Relaxed surfaces of Ga7Co8Ge5 (P3m1)

Miller indices refer to the conventional cell with roughly a = 8.0 Å, c = 4.8 Å. A slab's termination, or an adsorbate's site, needn't be the most stable one. Unless it was free, the lattice is the bulk crystal's, which may come from another functional.

A (0001) slab (16 Co, 14 Ga and 10 Ge atoms), relaxed in r2SCAN with the first 20 atoms held:
40
Lattice="7.9984 0 0 -3.9992 6.9268 0 0 0 22.2099" pbc="T T F"
Ga 0 2.336 5.755
Ge 3.999 2.309 5.801
Ga -1.976 5.759 5.755
Ga 1.976 5.759 5.755
Co 2.027 1.17 6.745
Co 5.972 1.17 6.745
Co 3.999 4.587 6.745
Co 0 4.618 6.757
Ga 0 0 7.175
Ga -1.995 3.466 7.341
Ga 1.995 3.466 7.341
Ga 0 6.922 7.341
Co 0 2.296 8.167
Co 3.999 2.309 8.224
Co -2.011 5.779 8.167
Co 2.011 5.779 8.167
Ge 1.956 1.129 9.139
Ge 6.043 1.129 9.139
Ge 3.999 4.668 9.139
Ge 0 4.618 9.156
Ga 0 2.316 10.592
Ge 3.999 2.309 10.593
Ga -1.994 5.769 10.592
Ga 1.994 5.769 10.592
Co 2.036 1.176 11.492
Co 5.962 1.176 11.492
Co 0 4.618 11.511
Co 3.999 4.575 11.492
Ga 0 0 12.23
Ga -1.985 3.472 12.287
Ga 1.985 3.472 12.287
Ga 0 6.91 12.287
Co 0 2.301 13.035
Co 3.999 2.309 13.009
Co -2.006 5.776 13.035
Co 2.006 5.776 13.035
Ge 1.991 1.15 13.876
Ge 6.007 1.15 13.876
Ge 0 4.618 13.891
Ge 3.999 4.627 13.876

A (0001) slab with C added as an adsorbate (1 C, 16 Co, 14 Ga and 10 Ge atoms), relaxed in r2SCAN with the first 20 atoms held:
41
Lattice="7.9984 0 0 -3.9992 6.9268 0 0 0 22.2099" pbc="T T F"
Ge 1.988 1.148 5.82
Ge 6.01 1.148 5.82
Ge 0 4.618 5.802
Ge 3.999 4.631 5.82
Co 0 2.298 6.68
Co 3.999 2.309 6.687
Co -2.009 5.778 6.68
Co 2.009 5.778 6.68
Ga -1.984 3.472 7.415
Ga 1.984 3.472 7.415
Ga 0 6.909 7.415
Ga 0 0 7.489
Co 2.044 1.18 8.185
Co 5.954 1.18 8.185
Co 0 4.618 8.159
Co 3.999 4.567 8.185
Ge 3.999 2.309 9.134
Ga 0 2.322 9.156
Ga -1.988 5.766 9.156
Ga 1.988 5.766 9.156
Ge 2.001 1.143 10.596
Ge 5.996 1.156 10.58
Ge 0.009 4.613 10.559
Ge 4.01 4.623 10.596
Co 0.059 2.329 11.491
Co 3.996 2.311 11.496
Co 2.011 5.711 11.491
Co -1.982 5.762 11.678
Ga 7.862 0.078 12.148
Ga -1.952 3.459 12.31
Ga 0.028 6.888 12.31
Ga 2.103 3.404 12.476
Co 0.155 4.529 12.937
Co 1.959 0.997 13.043
Co 5.926 1.196 13.009
Co 4.115 4.732 13.043
C -2.76 6.212 13.423
Ga -0.04 2.23 13.908
Ge 4.012 2.302 13.921
Ga 2.048 5.846 13.908
Ga -1.309 5.374 14.461

A (0001) slab with C added as an adsorbate (1 C, 16 Co, 14 Ga and 10 Ge atoms), relaxed in r2SCAN with the first 20 atoms held:
41
Lattice="7.9984 0 0 -3.9992 6.9268 0 0 0 22.2099" pbc="T T F"
Ga 0 2.336 5.755
Ge 3.999 2.309 5.801
Ga -1.976 5.759 5.755
Ga 1.976 5.759 5.755
Co 2.027 1.17 6.745
Co 5.972 1.17 6.745
Co 3.999 4.587 6.745
Co 0 4.618 6.757
Ga 0 0 7.175
Ga -1.995 3.466 7.341
Ga 1.995 3.466 7.341
Ga 0 6.922 7.341
Co 0 2.296 8.167
Co 3.999 2.309 8.224
Co -2.011 5.779 8.167
Co 2.011 5.779 8.167
Ge 1.956 1.129 9.139
Ge 6.043 1.129 9.139
Ge 3.999 4.668 9.139
Ge 0 4.618 9.156
Ga -0.014 2.342 10.58
Ge 3.996 2.311 10.574
Ga -1.946 5.742 10.571
Ga 1.964 5.767 10.58
Co 2.04 1.213 11.466
Co 3.969 4.553 11.466
Co -0.004 4.62 11.557
Co 5.97 1.171 11.682
Ga -3.869 6.852 12.012
Ga 3.985 0.008 12.305
Ga 1.917 3.511 12.327
Ga 5.985 3.472 12.305
Co -0.072 2.163 13.025
Co 3.877 2.379 12.964
Co -1.964 5.752 13.028
Co 2.09 5.908 13.025
C 6.761 0.714 13.359
Ge 1.957 1.101 13.856
Ge -0.004 4.62 13.942
Ge 4.024 4.682 13.856
Ge 5.379 1.512 14.526

A (0001) slab (16 Co, 14 Ga and 10 Ge atoms), relaxed in r2SCAN with the first 20 atoms held:
40
Lattice="7.9984 0 0 -3.9992 6.9268 0 0 0 22.2099" pbc="T T F"
Ge 1.988 1.148 5.82
Ge 6.01 1.148 5.82
Ge 0 4.618 5.802
Ge 3.999 4.631 5.82
Co 0 2.298 6.68
Co 3.999 2.309 6.687
Co -2.009 5.778 6.68
Co 2.009 5.778 6.68
Ga -1.984 3.472 7.415
Ga 1.984 3.472 7.415
Ga 0 6.909 7.415
Ga 0 0 7.489
Co 2.044 1.18 8.185
Co 5.954 1.18 8.185
Co 0 4.618 8.159
Co 3.999 4.567 8.185
Ge 3.999 2.309 9.134
Ga 0 2.322 9.156
Ga -1.988 5.766 9.156
Ga 1.988 5.766 9.156
Ge 1.939 1.143 10.602
Ge 6.016 1.144 10.599
Ge -0.018 4.627 10.591
Ge 3.978 4.675 10.602
Co -0.03 2.317 11.512
Co 3.963 2.329 11.459
Co -2.038 5.794 11.511
Co 1.977 5.793 11.512
Ga 3.968 0.013 12.382
Ga 1.967 3.481 12.389
Ga 5.971 3.483 12.382
Ga 7.967 0.017 12.544
Co 1.992 1.186 12.974
Co 5.938 1.188 12.97
Co -0.033 4.636 12.968
Co 3.968 4.607 12.974
Ge 3.971 2.324 13.908
Ga -0.034 2.355 13.948
Ga -2.011 5.778 13.948
Ga 1.942 5.777 13.947

A (0001) slab with CH3 added as an adsorbate (1 C, 16 Co, 14 Ga, 10 Ge and 3 H atoms), relaxed in r2SCAN with the first 20 atoms held:
44
Lattice="7.9984 0 0 -3.9992 6.9268 0 0 0 22.2099" pbc="T T F"
Ge 1.988 1.148 5.82
Ge 6.01 1.148 5.82
Ge 0 4.618 5.802
Ge 3.999 4.631 5.82
Co 0 2.298 6.68
Co 3.999 2.309 6.687
Co -2.009 5.778 6.68
Co 2.009 5.778 6.68
Ga -1.984 3.472 7.415
Ga 1.984 3.472 7.415
Ga 0 6.909 7.415
Ga 0 0 7.489
Co 2.044 1.18 8.185
Co 5.954 1.18 8.185
Co 0 4.618 8.159
Co 3.999 4.567 8.185
Ge 3.999 2.309 9.134
Ga 0 2.322 9.156
Ga -1.988 5.766 9.156
Ga 1.988 5.766 9.156
Ge 1.961 1.108 10.581
Ge 6.042 1.13 10.601
Ge -0.014 4.626 10.565
Ge 4.02 4.676 10.58
Co 4.033 2.292 11.45
Co -0.016 2.283 11.501
Co 2.016 5.8 11.5
Co -2.015 5.78 11.657
Ga 2.001 3.463 12.238
Ga 0.005 6.918 12.445
Ga -1.988 3.468 12.453
Ga -3.987 6.921 12.64
Co 2.03 1.211 12.91
Co 0.038 4.598 12.896
Co 3.965 4.565 12.909
Co 5.981 1.167 12.975
Ge 3.963 2.329 13.885
Ga 0.067 2.375 13.931
Ga 1.976 5.685 13.929
Ga -1.926 5.745 14.099
C -2.027 5.768 16.055
H -2.049 4.745 16.428
H -2.93 6.289 16.37
H -1.153 6.282 16.454

A (0001) slab with CH3 added as an adsorbate (1 C, 16 Co, 14 Ga, 10 Ge and 3 H atoms), relaxed in r2SCAN with the first 20 atoms held:
44
Lattice="7.9984 0 0 -3.9992 6.9268 0 0 0 22.2099" pbc="T T F"
Ga 0 2.336 5.755
Ge 3.999 2.309 5.801
Ga -1.976 5.759 5.755
Ga 1.976 5.759 5.755
Co 2.027 1.17 6.745
Co 5.972 1.17 6.745
Co 3.999 4.587 6.745
Co 0 4.618 6.757
Ga 0 0 7.175
Ga -1.995 3.466 7.341
Ga 1.995 3.466 7.341
Ga 0 6.922 7.341
Co 0 2.296 8.167
Co 3.999 2.309 8.224
Co -2.011 5.779 8.167
Co 2.011 5.779 8.167
Ge 1.956 1.129 9.139
Ge 6.043 1.129 9.139
Ge 3.999 4.668 9.139
Ge 0 4.618 9.156
Ga 0 2.328 10.584
Ge 3.999 2.309 10.588
Ga -1.983 5.763 10.584
Ga 1.983 5.763 10.584
Co 2.042 1.179 11.481
Co 5.956 1.179 11.481
Co 3.999 4.568 11.481
Co 0 4.618 11.59
Ga 0 -0.001 12.178
Ga -1.99 3.469 12.345
Ga 1.99 3.469 12.345
Ga 0 6.915 12.346
Co 0 2.278 12.987
Co 3.999 2.309 12.987
Co -2.026 5.787 12.988
Co 2.026 5.787 12.988
Ge 1.974 1.139 13.879
Ge 6.024 1.139 13.879
Ge 3.999 4.647 13.879
Ge 0 4.616 13.979
C 0 4.614 15.942
H -0.894 4.097 16.285
H 0.894 4.097 16.285
H 0 5.646 16.288
